Relaxed crystal structures

Sb4O5I2 (P21/c), relaxed in r2SCAN+D4:
{"group": "P2_1/c", "cell": {"a": 7.178, "b": 5.201, "c": 13.477, "beta": 97.89}, "sites": [["Sb", "4e", 0.1595, 0.2235, 0.5552], ["Sb", "4e", 0.1817, 0.6185, 0.7977], ["O", "2a", 0, 0, 0], ["O", "4e", 0.0641, 0.005, 0.4178], ["O", "4e", 0.066, 0.161, 0.2088], ["I", "4e", 0.4872, 0.2107, 0.8792]]}

LaBiO2I2 (P4mm), relaxed in r2SCAN+D4:
{"group": "P4mm", "cell": {"a": 4.081, "c": 9.3}, "sites": [["La", "1a", 0, 0, 0], ["Bi", "1b", 0.5, 0.5, 0.258], ["O", "2c", 0.5, 0, 0.1318], ["I", "1a", 0, 0, 0.4572], ["I", "1b", 0.5, 0.5, 0.7979]]}

W2O3I4 (C2/m), relaxed in r2SCAN+D4:
{"group": "C2/m", "cell": {"a": 15.031, "b": 7.511, "c": 9.393, "beta": 118.05}, "sites": [["W", "4e", 0.25, 0.25, 0], ["W", "4g", 0, 0.2065, 0], ["O", "4i", 0.2641, 0, 0.9996], ["O", "8j", 0.123, 0.2179, 0.9995], ["I", "4i", 0.0796, 0, 0.2684], ["I", "4i", 0.4353, 0, 0.7807], ["I", "8j", 0.1531, 0.2517, 0.6715]]}

W2O3I4 (C2/m), relaxed in r2SCAN+D4:
{"group": "C2/m", "cell": {"a": 17.715, "b": 3.787, "c": 7.317, "beta": 101.16}, "sites": [["W", "4i", 0.9535, 0, 0.2505], ["I", "4i", 0.0983, 0, 0.1473], ["I", "4i", 0.8073, 0, 0.2918], ["O", "2c", 0, 0, 0.5], ["O", "4i", 0.4544, 0, 0.2401]]}

W2O3I2F2 (C2/m), relaxed in r2SCAN+D4:
{"group": "C2/m", "cell": {"a": 14.933, "b": 3.77, "c": 6.577, "beta": 109.44}, "sites": [["W", "4i", 0.9573, 0, 0.1984], ["I", "4i", 0.1483, 0, 0.2408], ["F", "4i", 0.8334, 0, 0.2214], ["O", "2c", 0, 0, 0.5], ["O", "4i", 0.4598, 0, 0.1846]]}

TmOI (P4/nmm), relaxed in r2SCAN+D4:
{"group": "P4/nmm", "origin": 2, "cell": {"a": 3.856, "c": 9.291}, "sites": [["Tm", "2c", 0.25, 0.25, 0.1137], ["O", "2a", 0.75, 0.25, 0], ["I", "2c", 0.25, 0.25, 0.6824]]}
